Relaxed surfaces of In2O3 (Pna21)

Miller indices refer to the conventional cell with roughly a = 5.5 Å, b = 9.5 Å, c = 10.2 Å. A slab's termination, or an adsorbate's site, needn't be the most stable one. Unless it was free, the lattice is the bulk crystal's, which may come from another functional.

A (012) slab (48 In and 72 O atoms), relaxed in r2SCAN+rVV10 with the first 55 atoms held:
120
Lattice="5.5975 0 0 0 21.492 0 0 0 28.8495" pbc="T T F"
O 2.937 13.974 11.47
O 1.919 8.281 11.614
O 3.679 19.106 11.656
In 4.567 17.245 11.761
In 1.739 1.069 12.047
O 0.847 20.667 12.032
O 5.471 15.306 12.112
O 0.223 4.428 12.227
O 4.71 9.705 12.236
In 3.799 7.67 12.292
In 1.798 18.889 12.542
In 3.874 3.998 12.566
O 3.645 0.543 12.756
O 2.672 16.589 12.791
O 3.022 5.822 12.965
O 1.912 11.242 13.05
In 1.031 9.24 13.212
In 3.859 14.409 13.42
In 1.076 5.784 13.511
O 0.138 17.869 13.533
O 5.459 7.424 13.693
O 0.88 1.731 13.836
O 4.717 12.557 13.878
In 3.829 10.695 13.983
O 2.926 8.757 14.334
O 1.952 14.118 14.254
In 1.06 16.011 14.269
O 2.576 19.371 14.449
In 4.597 1.12 14.514
O 3.686 3.155 14.458
In 1.001 12.34 14.765
In 4.522 18.941 14.788
O 0.127 10.04 15.013
O 4.751 15.485 14.978
O 5.375 20.764 15.187
O 0.887 4.692 15.272
In 1.768 2.691 15.435
In 4.538 7.859 15.642
In 1.723 20.726 15.733
O 2.66 11.319 15.755
O 2.937 0.874 15.915
O 3.679 6.007 16.1
O 1.919 16.673 16.058
In 4.567 4.146 16.205
O 0.847 7.568 16.476
In 1.739 9.462 16.491
O 5.471 2.207 16.556
O 0.223 12.821 16.671
In 3.799 16.062 16.736
O 4.71 18.097 16.68
In 1.798 5.79 16.987
In 3.874 12.391 17.01
O 2.672 3.49 17.235
O 3.645 8.935 17.2
O 3.022 14.215 17.409
O 0.559 17.844 7.391
O 2.008 20.826 7.513
O 4.776 1.106 7.786
In 3.979 20.677 8.038
In 1.088 0.822 8.641
O 1.967 2.773 8.62
In 4.826 17.027 8.563
O 3.506 18.682 8.568
In 1.48 19.07 8.719
O 0.154 9.292 8.993
O 4.788 4.047 9.143
O 0.532 15.238 9.254
In 3.835 2.149 9.354
O 0.026 20.487 9.373
In 3.587 5.545 9.455
O 1.633 5.817 9.593
O 2.844 11.132 9.777
In 0.871 7.711 9.923
O 3.663 16.153 10.025
O 2.942 0.332 10.052
In 0.957 3.726 10.228
In 4.679 10.501 10.171
In 4.721 14.227 10.336
O 4.581 6.962 10.506
O 0.147 1.717 10.611
O 5.549 12.355 10.635
O 0.84 17.828 10.702
In 1.75 15.879 10.862
O 2.728 3.04 11.241
In 1.912 12.186 11.178
In 4.571 20.934 11.198
O 1.943 19.655 17.503
In 1.021 17.663 17.595
In 3.868 1.268 17.966
O 0.119 4.847 17.959
In 1.083 14.168 17.963
O 5.529 15.856 18.08
O 1 9.888 18.397
O 4.809 20.927 18.42
In 0.941 2.786 18.501
In 3.825 19.109 18.522
In 4.499 6.338 18.604
O 1.962 1.002 18.781
O 2.887 17.178 18.769
O 2.505 6.352 18.908
O 3.648 11.6 18.907
In 4.613 9.717 19.208
In 1.078 20.661 19.227
O 4.795 2.416 19.39
In 1.714 8.18 19.499
O 0.062 18.326 19.493
O 5.334 7.717 19.771
O 1.026 13.277 19.836
O 3.909 14.403 19.96
In 4.683 16.302 20.051
In 1.932 11.299 20.305
O 2.519 19.64 20.291
O 2.935 9.405 20.494
In 4.687 12.636 20.593
O 0 10.799 20.833
In 1.912 17.716 20.765
In 2.291 14.566 21.246
O 0.798 15.999 21.163
O 3.357 16.546 21.647
O 2.889 12.59 21.751

A (113) slab (64 In and 96 O atoms), relaxed in r2SCAN+rVV10 with the first 68 atoms held:
160
Lattice="11.0236 0 0 -2.4968 17.6192 0 0 0 26.6261" pbc="T T F"
In 6.034 2.774 11.131
O -0.575 4.776 11.145
In 0.438 6.73 11.102
O 1.484 8.725 11.198
O 6.991 8.912 11.267
In 10.551 0.7 11.462
O 3.23 12.632 11.465
In 7.615 14.816 11.509
In 2.147 10.84 11.647
O 8.68 12.861 11.649
In 2.565 14.593 11.665
O 1.358 16.75 11.744
In 8.974 9.051 11.78
In 8.459 5.443 11.901
O 6.875 16.749 11.943
In 3.051 1.551 11.981
In 3.408 5.219 12.057
O 2.261 3.477 12.191
O 7.696 3.514 12.165
O 3.873 7.348 12.224
O 9.679 7.206 12.323
In 4.892 17.181 12.252
In 5.812 7.914 12.571
In -0.438 13.395 12.593
O 4.951 1.979 12.747
O 0.486 11.552 12.701
O 5.92 11.589 12.675
O -1.314 15.375 12.699
O 4.095 15.427 12.862
O 10.525 2.072 13.026
In 0.435 4.064 12.956
O 1.314 6.14 12.995
O 6.928 6.275 13.1
O 3.142 10.007 13.29
In 2.288 8.104 13.55
O 8.757 10.156 13.529
In 7.746 12.102 13.492
O 1.345 14.374 13.465
O 7.15 14.232 13.563
O 2.197 0.645 13.674
O 7.606 0.817 13.898
In 8.62 2.77 13.855
In 0.695 16.434 13.883
O 9.666 4.765 13.951
O 4.149 4.953 14.02
O 0.388 8.672 14.218
In 5.212 14.359 14.214
In 4.773 10.857 14.262
In -0.695 6.881 14.4
O 5.837 8.902 14.402
In -0.277 10.633 14.417
In 6.131 5.092 14.533
O -1.484 12.79 14.496
In 5.616 1.483 14.654
O 4.033 12.79 14.696
In 8.735 15.21 14.734
In 0.566 1.26 14.809
O 7.946 17.136 14.943
O 2.357 17.174 14.917
O 1.031 3.389 14.977
In 2.05 13.222 15.005
O 6.837 3.247 15.076
In 2.97 3.954 15.323
In 7.743 9.436 15.346
O 3.078 7.63 15.428
O 8.667 7.592 15.454
O 6.867 11.416 15.452
O -0.388 15.639 15.499
O 0.55 0.642 7.403
O 3.128 2.649 7.452
O 9.733 4.832 7.897
O 7.968 8.24 7.86
O 5.933 0.674 7.961
In 5.076 2.587 8.038
O 4.676 4.737 8.014
In 9.037 6.635 8.388
O -1.599 12.799 8.386
O 6.044 16.755 8.43
In 8.091 16.976 8.446
In 2.095 1.27 8.626
In 2.769 4.4 8.779
In 7.736 1.138 8.909
O 0.484 16.939 8.919
O 6.854 3.108 9.137
In 6.649 8.971 9.199
O 1.253 3.167 9.326
O -0.279 7.534 9.284
O 5.131 7.552 9.285
O 6.439 11.05 9.338
In 0.169 12.837 9.252
In 5.16 15.172 9.319
In 10.288 3.589 9.365
In 5.938 5.589 9.358
In 0.203 9.475 9.506
O 1.29 11.168 9.456
O 9.641 1.573 9.709
In 2.358 17.42 9.681
In 8.201 11.975 9.776
O 3.26 15.469 9.832
O 8.682 15.68 9.905
O 4.124 1.846 10.027
O 7.794 6.109 10.026
O 2.398 6.079 10.113
O 9.434 10.239 10.182
In 3.39 8.066 10.274
O 6.186 13.72 10.284
O 3.832 10.075 10.404
O 6.689 0.619 10.681
O 0.551 14.161 10.725
In -0.408 16.155 10.7
O 1.434 0.629 10.77
In 5.046 11.742 10.814
O 5.035 4.636 10.947
O 1.414 11.346 15.435
O 9.591 2.192 15.687
O 5.196 15.794 15.688
In 8.625 0.157 15.838
O 4.085 2.312 15.861
In 10.33 4.173 16.137
O 0.249 5.998 16.067
O -1.454 10.363 16.216
In 4.915 8.123 16.348
O 6.039 6.126 16.366
O 4.338 10.24 16.378
O 6.806 0.983 16.626
O 7.98 14.449 16.569
O 2.37 14.47 16.592
In 3.252 0.626 16.666
In 8.961 12.471 16.75
O 1.255 0.926 16.763
In 3.385 16.421 16.779
In 2.327 10.26 16.948
In 1.941 6.879 17.024
O 8.551 4.578 17.124
O 2.776 4.896 17.125
In 7.114 3.019 17.198
In 7.977 6.726 17.219
O 6.696 8.897 17.153
O -0.212 13.081 17.357
O 1.082 8.718 17.465
In 6.075 11.083 17.455
In 6.146 14.9 17.538
In -2.2 16.766 17.45
In 0.526 15.036 17.739
O 6.831 16.958 17.663
O 5.291 12.98 17.817
O 1.658 16.923 17.809
In 4.651 5.351 17.957
O 3.895 7.242 18.044
In -0.939 9.291 18.032
O 7.876 11.591 18.243
O 2.559 11.616 18.442
In 3.362 13.581 18.389
O 4.336 15.466 18.394
O 5.768 3.804 18.464
O 9.232 7.539 18.52
O -0.997 15.935 18.731
In 0.621 12.21 19.094
O 1.554 14.018 19.374
O -0.427 10.591 19.488

A (121) slab (64 In and 96 O atoms), relaxed in r2SCAN+rVV10 with the first 80 atoms held:
160
Lattice="11.5102 0 0 -5.4442 13.6337 0 0 0 29.4711" pbc="T T F"
In 5.589 3.286 11.508
O 4.466 10.054 11.509
O 1.229 10.171 11.643
O 6.492 12.539 11.648
O 3.188 12.769 11.696
O 0.02 6.125 11.865
In 4.173 6.262 11.861
In 0.9 8.137 12.01
O 10.244 1.584 12.08
In 2.502 1.345 12.179
O -1.262 8.723 12.327
O 0.232 13.127 12.345
In 1.141 4.507 12.433
In -0.461 11.155 12.412
O 7.092 2.066 12.482
O 8.882 4.416 12.674
In -1.969 6.388 12.731
O 4.217 2.283 12.893
O -2.623 11.489 12.989
O 5.731 4.831 13.144
In -3.247 9.419 13.138
O 2.856 5.249 13.348
O 7.853 7.414 13.416
In 4.489 9.511 13.488
O 4.549 7.469 13.644
In -4.608 12.32 13.66
In 3.128 12.673 13.742
O 1.381 0.826 13.813
In 5.535 0.826 13.949
O 1.593 8.128 13.984
O 6.387 10.212 13.973
In -0.608 1.699 14.05
In 7.686 3.5 14.127
O 0.289 3.614 14.073
O 3.105 10.711 14.344
In 4.228 3.894 14.392
O 5.026 13.178 14.428
In 6.325 6.518 14.529
O -0.132 10.848 14.457
O -1.072 6.467 14.645
In 2.867 6.795 14.915
O 1.744 13.564 14.916
O 3.951 0.047 15.05
O 9.214 2.415 15.055
O 5.91 2.644 15.103
O -2.702 9.635 15.272
In 1.451 9.771 15.268
In -1.823 11.646 15.417
O 7.521 5.093 15.487
In -0.22 4.855 15.586
O -3.984 12.233 15.734
In 2.261 1.03 15.819
O 2.954 3.003 15.752
In -1.581 8.017 15.84
O 4.37 5.575 15.889
O 6.16 7.925 16.081
In 6.819 9.898 16.138
O 1.495 5.792 16.3
O 0.099 1.365 16.396
In 5.541 12.928 16.545
O 3.009 8.341 16.55
O 0.133 8.758 16.755
O 5.131 10.923 16.823
In 1.767 13.02 16.895
In 9.624 2.196 17.067
In 5.85 2.548 17.149
O 1.827 10.978 17.051
O -1.341 4.335 17.22
O 9.109 0.087 17.38
In 2.812 4.336 17.356
O -1.129 11.637 17.391
In 8.18 5.209 17.457
In 4.964 7.009 17.534
O -2.433 7.124 17.48
O 5.827 0.586 17.751
O 7.748 3.054 17.835
In 1.506 7.403 17.799
O 2.59 0.724 17.864
In 3.602 10.027 17.936
O -3.795 9.977 18.051
O 7.407 1.357 7.177
O -1.802 13.281 7.848
O 5.916 4.601 8.167
O 2.619 3.021 8.313
In 2.9 13.601 8.252
O 3.777 6.795 8.399
In 2.34 0.931 8.6
In 6.762 2.686 8.562
In 3.804 4.75 8.621
O 1.144 5.482 8.948
In 1.944 7.525 8.985
O 2.92 9.47 9.007
O 0.374 1.21 9.141
O 4.228 12.38 9.159
In 0.774 3.32 9.308
O 1.398 12.589 9.473
In -0.629 13.032 9.481
In 6.963 5.841 9.648
O -0.052 8.029 9.631
O 8.587 1.403 9.844
O -1.132 3.985 9.768
In -0.723 6 9.753
O 5.565 1.576 9.965
O -2.657 6.815 10
In 4.505 8.596 9.993
O 7.319 3.907 10.292
In -1.841 8.946 10.267
O -1.32 11.132 10.325
In 2.764 11.046 10.459
O 2.942 0.098 10.573
In 10.506 0.087 10.604
O 4.206 4.563 10.652
O 5.767 7.144 10.669
O -3.664 9.674 10.904
In -3.3 11.73 10.888
O 2.684 7.467 11.023
In 7.102 0.458 11.118
In 9.094 3.042 11.145
O 1.561 2.946 11.237
O 4.428 3.359 18.316
In 0.116 10.277 18.272
O 6.458 5.815 18.398
O 3.133 6.139 18.549
In 0.838 1.551 18.612
O 1.179 3.6 18.559
O -0.178 6.831 18.805
O 4.911 8.661 18.759
O 6.152 13.1 18.8
In -1.307 13.252 18.797
In -3.053 8.305 19.011
O 10.313 1.941 19.129
O 1.63 9.101 19.208
In -0.302 4.883 19.352
In -4.392 11.319 19.531
O 3.359 11.461 19.53
In 4.147 13.359 19.487
O -1.296 9.232 19.662
O 9.142 4.787 19.826
O 0.206 11.891 19.765
In 8.369 2.868 19.93
O -2.57 12.093 20.255
O 8.171 0.89 20.438
In 4.665 2.952 20.383
O 4.842 0.894 20.467
In 6.779 5.708 20.465
O 7.438 7.658 20.636
In 0.315 7.941 20.601
O 6.621 3.66 20.778
In 3.049 5.947 20.767
In 5.289 8.593 20.835
O 0.978 6.027 21.022
O 6.115 10.457 21.025
In -1.16 10.825 21.035
In 1.057 13.438 20.998
O 3.171 3.952 21.179
O 4.993 6.505 21.152
In 2.322 10.408 21.19
O 3.276 8.645 21.47
O 0.283 9.62 21.847
O 1.882 12.111 22.217

A (110) slab (48 In and 72 O atoms), relaxed in r2SCAN+rVV10:
120
Lattice="10.0575 0 0 0 11.0236 0 0 0 30.3688" pbc="T T F"
O 9.57 8.11 7.082
In 0.05 6.244 7.51
O 1.149 4.538 7.56
O 6.31 7.02 8.459
O 4.771 3.683 8.563
O 8.713 5.113 8.814
In 10.054 9.105 8.805
In 2.78 4.403 8.928
In 6.44 5.081 8.878
O 1.858 2.381 9.091
In 10.029 3.306 9.066
O 9.722 0.089 9.226
O 1.103 7.105 9.156
In 6.805 8.16 10.037
O 3.731 5.935 10.099
In 1.748 0.6 10.179
In 4.945 2.4 10.264
O 8.557 2.498 10.259
O 6.483 10.155 10.273
O 3.868 0.625 10.366
O 8.91 8.152 10.427
O 1.498 9.523 10.36
O 1.125 4.545 10.456
In 2.659 7.687 10.468
In 8.069 0.484 10.566
In 9.799 6.178 10.591
O 6.284 4.189 10.708
O 6.289 1.579 11.745
O 6.39 6.943 11.674
In 4.922 5.411 11.819
O 3.851 8.668 11.85
In 4.946 10.498 11.823
O 3.879 3.432 11.863
O 1.233 1.548 11.982
In 7.79 3.503 12.021
In 1.81 3.495 12.093
O 1.247 7.189 12.121
In 0.09 9.037 12.071
O 8.94 5.263 12.19
O 8.988 10.722 12.233
O 6.351 9.683 13.264
In 6.98 7.733 13.448
O 4.148 0.549 13.507
In 10.053 0.918 13.546
In 5.037 2.398 13.481
O 6.214 4.188 13.518
O 4.001 6.148 13.518
O 8.712 2.519 13.607
In 2.844 7.891 13.598
O 9.043 7.95 13.665
O 1.309 9.814 13.748
In 0.002 5.957 13.839
O 1.359 4.35 13.871
In 6.952 10.867 14.777
In 2.871 10.865 15.005
In 5.057 5.244 15.067
O 1.326 7.182 15.072
O 3.725 8.971 15.102
O 1.338 1.404 15.169
O 6.367 1.784 15.199
O 3.974 3.325 15.167
O 9.003 10.886 15.201
O 8.754 5.241 15.266
O 6.355 7.029 15.297
In 0.028 8.968 15.301
In 7.9 3.346 15.364
In 1.924 3.345 15.592
In 5.031 8.254 16.53
O 6.388 9.862 16.497
O 6.338 4.398 16.62
O 4.014 6.261 16.704
O 3.683 0.669 16.762
In 5.024 2.269 16.822
In 7.873 6.32 16.771
In 0.008 0.79 16.888
O 9.176 2.639 16.862
In 1.951 6.478 16.92
O 9.029 8.064 16.851
O 1.185 10.023 16.851
O 1.322 4.529 17.105
O 3.96 3.489 18.135
O 6.276 7.022 18.248
O 3.911 8.948 18.179
In 5.119 5.175 18.298
In 2.761 10.709 18.348
In 6.838 10.716 18.275
O 6.261 1.64 18.386
In 9.975 3.714 18.546
O 8.88 5.544 18.519
O 8.908 10.779 18.505
O 1.261 1.609 18.624
In 9.951 8.801 18.55
O 1.361 7.268 18.694
O 1.255 10.022 19.66
In 3.041 2.704 19.803
In 4.771 8.034 19.778
O 3.881 6.059 19.942
In 7.688 6.524 19.901
O 6.154 9.666 19.913
O 8.897 2.563 20.003
O 6.527 4.688 20.009
O 3.528 0.69 20.11
In 9.974 0.788 20.105
O 1.454 4.057 20.096
In 6.777 2.588 20.19
In 1.776 6.052 20.332
O 8.76 8.276 20.27
O 4.694 3.099 21.142
O 6.132 7.106 21.212
O 6.886 0.807 21.278
In 5 10.905 21.302
In 7.808 9.809 21.441
In 1.412 9.13 21.491
In 5.025 5.107 21.564
O 3.684 9.099 21.555
O 9.799 10.528 21.806
O 1.281 7.192 21.909
O 6.177 9.674 22.809
In 5.079 7.968 22.859
O 4.541 6.101 23.287

A (012) slab (48 In and 72 O atoms), relaxed in r2SCAN+rVV10 with the first 47 atoms held:
120
Lattice="5.5975 0 0 0 21.492 0 0 0 27.9447" pbc="T T F"
In 1.768 7.397 11.406
In 4.538 12.565 11.614
In 1.723 3.941 11.705
O 2.66 16.026 11.727
O 2.937 5.581 11.886
O 1.919 21.38 12.03
O 3.679 10.714 12.072
In 4.567 8.852 12.177
O 0.847 12.275 12.448
O 5.471 6.914 12.528
In 1.739 14.168 12.463
O 0.223 17.528 12.643
O 4.71 1.312 12.652
In 3.799 20.769 12.708
In 1.798 10.497 12.958
In 3.874 17.098 12.982
O 2.672 8.197 13.207
O 3.645 13.642 13.172
O 3.022 18.921 13.381
O 1.912 2.849 13.466
In 1.031 0.848 13.628
In 3.859 6.016 13.836
O 0.138 9.476 13.949
In 1.076 18.883 13.927
O 5.459 20.523 14.108
O 4.717 4.164 14.294
O 0.88 14.83 14.252
In 3.829 2.303 14.399
O 2.926 0.364 14.75
O 1.952 5.725 14.67
In 1.06 7.619 14.685
O 2.576 10.978 14.865
In 4.597 14.219 14.93
O 3.686 16.254 14.874
In 1.001 3.947 15.18
In 4.522 10.548 15.204
O 0.127 1.647 15.429
O 4.751 7.092 15.394
O 5.375 12.372 15.603
O 0.887 17.791 15.688
In 1.768 15.79 15.85
In 1.723 12.333 16.149
In 4.538 20.958 16.058
O 2.66 2.926 16.171
O 2.937 13.974 16.331
O 1.919 8.281 16.474
O 3.679 19.106 16.516
O 3.563 2.533 7.258
O 3.707 6.535 7.277
O 0.888 4.328 7.626
In 4.437 4.441 7.553
In 4.193 0.598 7.926
O 1.814 12.138 8.049
In 1.859 6.224 8.241
O 0.842 8.306 8.192
O 5.062 20.289 8.216
O 4.706 14.077 8.263
In 4.385 8.287 8.37
In 1.79 2.559 8.541
O 3.375 10.033 8.468
O 2.268 0.412 8.599
In 3.796 12.208 8.552
O 1.903 15.715 9.054
O 5.554 1.549 9.249
O 3.297 4.721 9.221
In 1.345 10.29 9.159
In 1 13.753 9.165
In 3.946 19.077 9.512
O 5.442 11.739 9.759
In 3.82 15.281 9.803
O 4.71 17.226 9.88
O 0.901 6.1 10.015
O 1.947 18.934 10.022
In 1.059 20.88 10.023
O 3.706 7.719 10.316
O 2.915 13.349 10.407
O 2.427 2.427 10.528
In 4.572 5.766 10.64
In 1.069 16.946 10.571
In 4.423 2.193 10.827
O 4.794 20.401 10.933
O 0.075 14.632 10.997
O 0.94 9.341 11.107
O 5.341 3.93 11.32
In 4.542 17.189 16.583
In 1.748 1.111 16.821
O 5.493 15.334 16.97
O 0.327 4.318 17.134
O 4.811 9.739 17.071
O 0.739 20.658 17.165
In 3.913 4.231 17.253
In 3.795 7.719 17.257
In 1.764 18.758 17.406
O 2.537 16.626 17.695
O 3.523 0.208 17.797
O 2.94 5.854 17.869
O 1.986 11.348 17.934
In 1.038 9.16 18.195
In 3.643 14.402 18.404
O 0.026 17.952 18.377
O 5.498 7.4 18.516
In 1.015 5.752 18.58
O 0.978 1.556 18.761
In 3.875 10.572 18.817
O 4.467 12.585 18.799
In 4.479 19.571 18.86
O 3.801 3.137 19.012
O 2.91 8.801 19.025
In 0.751 15.902 18.958
O 1.759 14.116 19.316
O 2.5 19.39 19.333
In 4.555 1.291 19.351
In 0.807 12.296 19.406
O 0.165 10.396 19.813
O 4.572 15.569 19.791
In 1.733 21.243 19.761
In 2.039 2.991 20.065
O 5.318 20.932 20.134
O 0.97 4.597 20.277
O 2.873 1.162 20.735
